Relaxed crystal structures

PNTe (Cmcm), relaxed in r2SCAN+rVV10:
{"group": "Cmcm", "cell": {"a": 3.709, "b": 14.989, "c": 5.281}, "sites": [["P", "4c", 0, 0.0551, 0.25], ["N", "4a", 0, 0, 0], ["Te", "4c", 0, 0.6692, 0.25]]}

PNTe (P-62m), relaxed in r2SCAN+rVV10:
{"group": "P-62m", "cell": {"a": 7.997, "c": 3.645}, "sites": [["P", "3f", 0.2048, 0, 0], ["N", "3f", 0.8023, 0, 0], ["Te", "3g", 0.4183, 0, 0.5]]}

PNTe (Pca21), relaxed in r2SCAN+rVV10:
{"group": "Pca2_1", "cell": {"a": 5.444, "b": 8.762, "c": 4.717}, "sites": [["P", "4a", 0.4115, 0.9079, 0.28], ["N", "4a", 0.3668, 0.9763, 0.6224], ["Te", "4a", 0.5088, 0.6561, 0.2162]]}

PN (Pca21), no spin, relaxed in r2SCAN+rVV10:
{"group": "Pca2_1", "cell": {"a": 4.938, "b": 5.018, "c": 4.478}, "sites": [["P", "4a", 0.4298, 0.8107, 0.28], ["N", "4a", 0.3813, 0.9122, 0.6462]]}

P3N5 (Cmc21), no spin, relaxed in r2SCAN+rVV10:
{"group": "Cmc2_1", "cell": {"a": 14.269, "b": 5.229, "c": 4.651}, "sites": [["P", "8b", 0.1929, 0.1551, 0.28], ["P", "4a", 0, 0.357, 0.3179], ["N", "8b", 0.2331, 0.1212, 0.6244], ["N", "8b", 0.091, 0.1875, 0.2172], ["N", "4a", 0, 0.377, 0.6565]]}

Te (R32), no spin, relaxed in r2SCAN+rVV10:
{"group": "R32", "cell": {"a": 8.862, "c": 5.552}, "sites": [["Te", "9d", 0.5353, 0, 0]]}

PNTe (P-1), relaxed in r2SCAN+rVV10:
{"group": "P-1", "cell": {"a": 5.018, "b": 5.084, "c": 63.59, "alpha": 89.62, "beta": 85.74, "gamma": 72.79}, "sites": [["N", "1a", 0, 0, 0], ["P", "2i", 0.3031, 0.9033, 0.0069], ["N", "2i", 0.4376, 0.1604, 0.0131], ["N", "2i", 0.3744, 0.677, 0.0241], ["P", "2i", 0.3217, 0.4032, 0.0319], ["P", "2i", 0.5853, 0.0796, 0.0713], ["P", "2i", 0.7866, 0.4618, 0.0571], ["N", "2i", 0.6845, 0.7699, 0.0644], ["N", "2i", 0.5339, 0.3175, 0.0514], ["N", "2i", 0.8406, 0.2216, 0.0766], ["N", "2i", 0.3447, 0.1709, 0.0893], ["N", "2i", 0.0271, 0.3757, 0.0391], ["P", "2i", 0.0491, 0.1458, 0.0965], ["P", "2i", 0.0593, 0.6476, 0.122], ["P", "2i", 0.6727, 0.4416, 0.1348], ["N", "2i", 0.3609, 0.5418, 0.1293], ["N", "2i", 0.7968, 0.6997, 0.1421], ["N", "2i", -0.0754, 0.3962, 0.1145], ["N", "2i", -0.0054, 0.8767, 0.1051], ["N", "2i", 0.7613, 0.1995, 0.1507], ["P", "2i", 0.6084, 0.9706, 0.158], ["P", "2i", -0.1991, 0.9428, 0.191], ["Te", "2i", 0.2258, 0.5591, 0.1846], ["Te", "2i", 0.514, -0.2506, 0.2192], ["Te", "2i", 1.041, 0.2852, 0.2256], ["P", "2i", 0.0782, 0.7515, 0.2728], ["Te", "2i", -0.3097, 1.102, 0.2569], ["Te", "2i", 0.7792, 0.561, 0.2997], ["Te", "2i", 0.2433, 0.03, 0.2999], ["P", "2i", 0.2025, 0.6142, 0.3566], ["Te", "2i", 0.5639, 0.2188, 0.3405], ["Te", "2i", 0.4815, -0.119, 0.3804], ["Te", "2i", 0.9803, 0.386, 0.385], ["P", "2i", 0.5943, 0.4553, 0.4382], ["Te", "2i", 0.2282, 0.8218, 0.4231], ["Te", "2i", 0.7967, 0.7501, 0.4656], ["Te", "2i", 0.2809, 0.2356, 0.4654], ["P", "1b", 0, 0, 0.5], ["Te", "1h", 0.5, 0.5, 0.5]]}

PNTe (P1), relaxed in r2SCAN+rVV10:
{"group": "P1", "cell": {"a": 5.049, "b": 5.101, "c": 59.374, "alpha": 88.38, "beta": 85.15, "gamma": 76.18}, "sites": [["N", "1a", 0, 0, 0], ["P", "1a", 0.2988, 0.9004, 0.007], ["N", "1a", 0.4401, 0.1535, 0.014], ["N", "1a", 0.366, 0.6698, 0.025], ["P", "1a", 0.3221, 0.3908, 0.0335], ["P", "1a", 0.5831, 0.0531, 0.0745], ["P", "1a", 0.7883, 0.4483, 0.0602], ["N", "1a", 0.6959, 0.7546, 0.0664], ["N", "1a", 0.5337, 0.3035, 0.0542], ["N", "1a", 0.8256, 0.2092, 0.0817], ["N", "1a", 0.3403, 0.1185, 0.0932], ["N", "1a", 0.031, 0.355, 0.0418], ["P", "1a", 0.0447, 0.1017, 0.1014], ["P", "1a", 0.0858, 0.6027, 0.1274], ["P", "1a", 0.6689, 0.4066, 0.1408], ["N", "1a", 0.3942, 0.5777, 0.1316], ["N", "1a", 0.8547, 0.6239, 0.1511], ["N", "1a", 0.9541, 0.3326, 0.122], ["N", "1a", 0.9723, 0.831, 0.1099], ["N", "1a", 0.6145, 0.1541, 0.1542], ["P", "1a", 0.7373, 0.8908, 0.1685], ["P", "1a", 0.7018, 0.0997, 0.9928], ["N", "1a", 0.5606, 0.8462, 0.9859], ["N", "1a", 0.6339, 0.3306, 0.9749], ["P", "1a", 0.6792, 0.6091, 0.9662], ["P", "1a", 0.4171, 0.9475, 0.9252], ["P", "1a", 0.2127, 0.5523, 0.9396], ["N", "1a", 0.3046, 0.2464, 0.9333], ["N", "1a", 0.4675, 0.697, 0.9457], ["N", "1a", 0.1724, 0.7926, 0.9184], ["N", "1a", 0.6593, 0.8809, 0.9066], ["N", "1a", 0.9715, 0.6431, 0.9583], ["P", "1a", 0.9566, 0.8926, 0.8982], ["P", "1a", 0.9263, 0.391, 0.8716], ["P", "1a", 0.3315, 0.5955, 0.8588], ["N", "1a", 0.6166, 0.4402, 0.8673], ["N", "1a", 0.1668, 0.3717, 0.8485], ["N", "1a", 0.0548, 0.6561, 0.8784], ["N", "1a", 0.03, 0.1597, 0.8891], ["N", "1a", 0.3402, 0.8465, 0.844], ["P", "1a", 0.3562, 0.1184, 0.8311], ["P", "1a", 1.0481, 1.043, 0.186], ["Te", "1a", 0.423, 0.6642, 0.1974], ["Te", "1a", 0.7745, 1.105, 0.2235], ["Te", "1a", 0.0674, 0.458, 0.2389], ["Te", "1a", 0.7337, 0.2655, 0.2818], ["Te", "1a", 0.2499, 0.7804, 0.2809], ["Te", "1a", 0.9656, 0.5365, 0.3213], ["Te", "1a", 0.4631, 1.0344, 0.3204], ["Te", "1a", 0.6601, 0.2731, 0.3595], ["Te", "1a", 0.1502, 0.7634, 0.3612], ["Te", "1a", 0.8362, 0.5155, 0.4081], ["Te", "1a", 0.3361, 1.0155, 0.4078], ["P", "1a", 0.7639, 0.4843, 0.4516], ["P", "1a", 0.2664, -0.0132, 0.4514], ["P", "1a", 0.3175, 0.5473, 0.455], ["P", "1a", 0.8188, 0.0457, 0.455], ["P", "1a", 0.2608, 0.5197, 0.493], ["P", "1a", 0.7608, 0.0194, 0.493], ["P", "1a", 0.3143, 0.0815, 0.497], ["P", "1a", 0.8138, 0.5809, 0.4972], ["Te", "1a", 0.274, 0.0792, 0.5411], ["Te", "1a", 0.7751, 0.5805, 0.541], ["Te", "1a", 0.4556, 0.2973, 0.5876], ["Te", "1a", -0.0423, 0.799, 0.5875], ["Te", "1a", 0.1881, 0.0626, 0.6274], ["Te", "1a", 0.6844, 0.5597, 0.6282], ["Te", "1a", 0.4086, 0.3165, 0.6686], ["Te", "1a", -0.094, 0.8135, 0.6687], ["Te", "1a", 0.0935, 0.0315, 0.7118], ["Te", "1a", 0.5837, 0.5234, 0.7132], ["Te", "1a", 0.301, 0.2661, 0.7528], ["Te", "1a", -0.199, 0.7667, 0.7535], ["Te", "1a", 0.0513, 0.0559, 0.7967], ["Te", "1a", 0.5693, 0.5538, 0.7929]]}

P2Te3 (P2/m), no spin, relaxed in r2SCAN+rVV10:
{"group": "P2/m", "cell": {"a": 4.262, "b": 3.271, "c": 20.132, "beta": 92.84}, "sites": [["P", "2m", 0.0916, 0, 0.0536], ["P", "2n", 0.4365, 0.5, 0.0536], ["Te", "2m", 0.6953, 0, 0.2137], ["Te", "2m", 0.2405, 0, 0.3215], ["Te", "2m", 0.7513, 0, 0.4296]]}

PNTe (P-1), relaxed in r2SCAN+rVV10:
{"group": "P-1", "cell": {"a": 24.714, "b": 5.855, "c": 9.047, "alpha": 90.21, "beta": 90.63, "gamma": 97.77}, "sites": [["P", "2i", 0.0765, 0.8087, 0.1555], ["P", "2i", 0.0777, 0.7861, 0.6551], ["P", "2i", 0.1174, 0.5191, 0.4145], ["P", "2i", 0.1186, 0.1212, 0.915], ["P", "2i", 0.0355, 0.0769, 0.4063], ["P", "2i", 0.0364, 0.4738, 0.9057], ["N", "2i", 0.0708, 0.3126, 0.4336], ["N", "2i", 0.0754, 0.2912, 0.9304], ["N", "2i", 0.1171, 0.647, 0.2455], ["N", "2i", 0.1189, 0.9957, 0.7446], ["N", "2i", 0.1194, 0.7063, 0.5417], ["N", "2i", 0.1173, 0.9315, 0.0388], ["N", "2i", 0.0314, 0.911, 0.5611], ["N", "2i", 0.0299, 0.6293, 0.0625], ["N", "2i", 0.0419, 0.9374, 0.2623], ["N", "2i", 0.0421, 0.6252, 0.7639], ["P", "2i", 0.1788, 0.5993, 0.1648], ["P", "2i", 0.1827, 0.0959, 0.6706], ["P", "2i", 0.1968, 0.4017, 0.3651], ["P", "2i", 0.2012, 0.3097, 0.8734], ["Te", "2i", 0.2508, 0.7983, 0.3345], ["Te", "2i", 0.2499, 0.9589, 0.8563], ["Te", "2i", 0.332, 0.2447, 0.1573], ["Te", "2i", 0.3225, 0.3066, 0.6085], ["Te", "2i", 0.3787, 0.5645, 0.3697], ["Te", "2i", 0.3621, 0.6227, 0.8338], ["Te", "2i", 0.4224, 0.9628, 0.1175], ["Te", "2i", 0.4194, 0.9395, 0.6332], ["Te", "2i", 0.4825, 0.316, 0.3918], ["Te", "2i", 0.4811, 0.3233, 0.9017]]}

PNTe (P-1), relaxed in r2SCAN+rVV10:
{"group": "P-1", "cell": {"a": 25.248, "b": 5.744, "c": 9.019, "alpha": 90.17, "beta": 85.4, "gamma": 83.88}, "sites": [["P", "2i", 0.0785, 0.7211, 0.1343], ["P", "2i", 0.0787, 0.7065, 0.6343], ["P", "2i", 0.1129, 0.3953, 0.3825], ["P", "2i", 0.1138, -0.0015, 0.8832], ["P", "2i", 0.0334, 0.045, 0.3947], ["P", "2i", 0.0337, 0.4259, 0.8944], ["N", "2i", 0.0596, 0.2772, 0.4033], ["N", "2i", 0.0612, 0.1715, 0.9031], ["N", "2i", 0.1203, 0.5199, 0.2128], ["N", "2i", 0.1208, 0.867, 0.7133], ["N", "2i", 0.1186, 0.5792, 0.509], ["N", "2i", 0.1186, 0.809, 0.0091], ["N", "2i", 0.0331, 0.8938, 0.5583], ["N", "2i", 0.0326, 0.5781, 0.0583], ["N", "2i", 0.0461, 0.8801, 0.2569], ["N", "2i", 0.0459, 0.5795, 0.7569], ["P", "2i", 0.1813, 0.4041, 0.1238], ["P", "2i", 0.1821, 0.9226, 0.6247], ["P", "2i", 0.1827, 0.1454, 0.3145], ["P", "2i", 0.1849, 0.1771, 0.8178], ["Te", "2i", 0.258, 0.6281, 0.1975], ["Te", "2i", 0.2583, 0.6273, 0.6948], ["Te", "2i", 0.2604, 0.2746, 0.4349], ["Te", "2i", 0.2635, 0.9701, 0.9341], ["Te", "2i", 0.3747, 0.2042, 0.1194], ["Te", "2i", 0.3784, 0.1967, 0.6292], ["Te", "2i", 0.4127, 0.5258, 0.3183], ["Te", "2i", 0.4144, 0.5232, 0.8263], ["Te", "2i", 0.4557, 0.8359, 0.1096], ["Te", "2i", 0.4584, 0.8291, 0.6138]]}

PNTe (P1), relaxed in r2SCAN+rVV10:
{"group": "P1", "cell": {"a": 24.995, "b": 5.763, "c": 9.026, "alpha": 89.97, "beta": 86.18, "gamma": 83.76}, "sites": [["P", "1a", 0.0785, 0.7211, 0.1343], ["P", "1a", 0.0789, 0.7065, 0.6343], ["P", "1a", 0.1135, 0.3953, 0.3838], ["P", "1a", 0.1143, 0.9978, 0.8838], ["P", "1a", 0.0333, 0.0444, 0.3924], ["P", "1a", 0.0337, 0.4264, 0.8925], ["N", "1a", 0.06, 0.275, 0.4011], ["N", "1a", 0.0616, 0.1726, 0.9009], ["N", "1a", 0.1209, 0.5211, 0.2147], ["N", "1a", 0.1214, 0.866, 0.7146], ["N", "1a", 0.1189, 0.5777, 0.5108], ["N", "1a", 0.1188, 0.8093, 0.0104], ["N", "1a", 0.033, 0.8941, 0.5562], ["N", "1a", 0.0325, 0.577, 0.0565], ["N", "1a", 0.0456, 0.8796, 0.2553], ["N", "1a", 0.0456, 0.5816, 0.756], ["P", "1a", 0.1824, 0.4052, 0.1276], ["P", "1a", 0.1833, 0.9216, 0.6282], ["P", "1a", 0.1843, 0.1476, 0.319], ["P", "1a", 0.1862, 0.1741, 0.8209], ["Te", "1a", 0.2596, 0.6283, 0.2027], ["Te", "1a", 0.2601, 0.6259, 0.7007], ["Te", "1a", 0.2625, 0.2758, 0.4428], ["Te", "1a", 0.2652, 0.9664, 0.9417], ["P", "1a", 0.9206, 0.2789, 0.8592], ["P", "1a", 0.9202, 0.2938, 0.3592], ["P", "1a", 0.8859, 0.6052, 0.6091], ["P", "1a", 0.8851, 0.002, 0.1091], ["P", "1a", 0.9659, 0.9556, 0.6008], ["P", "1a", 0.9655, 0.5737, 0.1006], ["N", "1a", 0.9395, 0.7241, 0.5906], ["N", "1a", 0.9379, 0.8279, 0.0908], ["N", "1a", 0.8784, 0.4805, 0.7788], ["N", "1a", 0.8779, 0.1326, 0.2789], ["N", "1a", 0.8801, 0.4218, 0.4828], ["N", "1a", 0.8802, 0.1918, 0.9833], ["N", "1a", 0.9663, 0.1071, 0.4373], ["N", "1a", 0.9667, 0.422, 0.9369], ["N", "1a", 0.9531, 0.1195, 0.7381], ["N", "1a", 0.9531, 0.42, 0.2374], ["P", "1a", 0.8165, 0.5942, 0.8638], ["P", "1a", 0.8158, 0.0786, 0.3636], ["P", "1a", 0.8158, 0.8556, 0.6747], ["P", "1a", 0.8136, 0.823, 0.172], ["Te", "1a", 0.7404, 0.3708, 0.7795], ["Te", "1a", 0.7396, 0.3731, 0.2838], ["Te", "1a", 0.7361, 0.7377, 0.5526], ["Te", "1a", 0.7333, 0.0269, 0.0535], ["Te", "1a", 0.3792, 0.1925, 0.1339], ["Te", "1a", 0.3804, 0.1887, 0.6463], ["Te", "1a", 0.417, 0.5155, 0.3277], ["Te", "1a", 0.4183, 0.5142, 0.8346], ["Te", "1a", 0.4619, 0.8237, 0.1183], ["Te", "1a", 0.4623, 0.8185, 0.6208], ["Te", "1a", 0.5349, 0.1332, 0.356], ["Te", "1a", 0.5381, 0.1227, 0.8547], ["Te", "1a", 0.5798, 0.4364, 0.5499], ["Te", "1a", 0.5818, 0.431, 0.0487], ["Te", "1a", 0.6169, 0.7608, 0.3413], ["Te", "1a", 0.6219, 0.755, 0.847]]}

PNTe (Cmce), relaxed in r2SCAN+rVV10:
{"group": "Cmce", "cell": {"a": 5.537, "b": 16.71, "c": 5.503}, "sites": [["P", "8f", 0, 0.0552, 0.1132], ["N", "8e", 0.25, 0.0567, 0.25], ["Te", "8f", 0, 0.1676, 0.8045]]}

PNTe (P-1), relaxed in r2SCAN+rVV10:
{"group": "P-1", "cell": {"a": 4.536, "b": 9.853, "c": 22.089, "alpha": 87.47, "beta": 88.11, "gamma": 89.97}, "sites": [["P", "2i", 0.056, 0.4614, 0.1876], ["P", "2i", 0.0783, 0.766, 0.1874], ["P", "2i", 0.1764, 0.9089, 0.0709], ["P", "2i", 0.201, 0.6591, 0.9991], ["P", "2i", 0.262, 0.3784, 0.8484], ["P", "2i", 0.2977, 0.4095, 0.0712], ["P", "2i", 0.3008, 0.156, 0.0015], ["P", "2i", 0.3867, 0.608, 0.2295], ["N", "2i", 0.1435, 0.3032, 0.0219], ["N", "2i", 0.1605, 0.1166, 0.9404], ["N", "2i", 0.1815, 0.5593, 0.057], ["N", "2i", 0.2027, 0.3645, 0.1402], ["N", "2i", 0.255, 0.8592, 0.1391], ["N", "2i", 0.3038, 0.057, 0.0593], ["N", "2i", 0.3489, 0.8053, 0.0199], ["N", "2i", 0.3617, 0.6193, 0.9382], ["Te", "2i", 0.2138, 0.4916, 0.5882], ["Te", "2i", 0.2046, 0.0964, 0.7344], ["Te", "2i", 0.2515, 0.8989, 0.4617], ["Te", "2i", 0.2329, 0.6882, 0.7353], ["Te", "2i", 0.2327, 0.1138, 0.3713], ["Te", "2i", 0.2763, 0.7057, 0.3735], ["Te", "2i", 0.2708, 0.3155, 0.4542], ["Te", "2i", 0.3933, 0.8885, 0.8121]]}
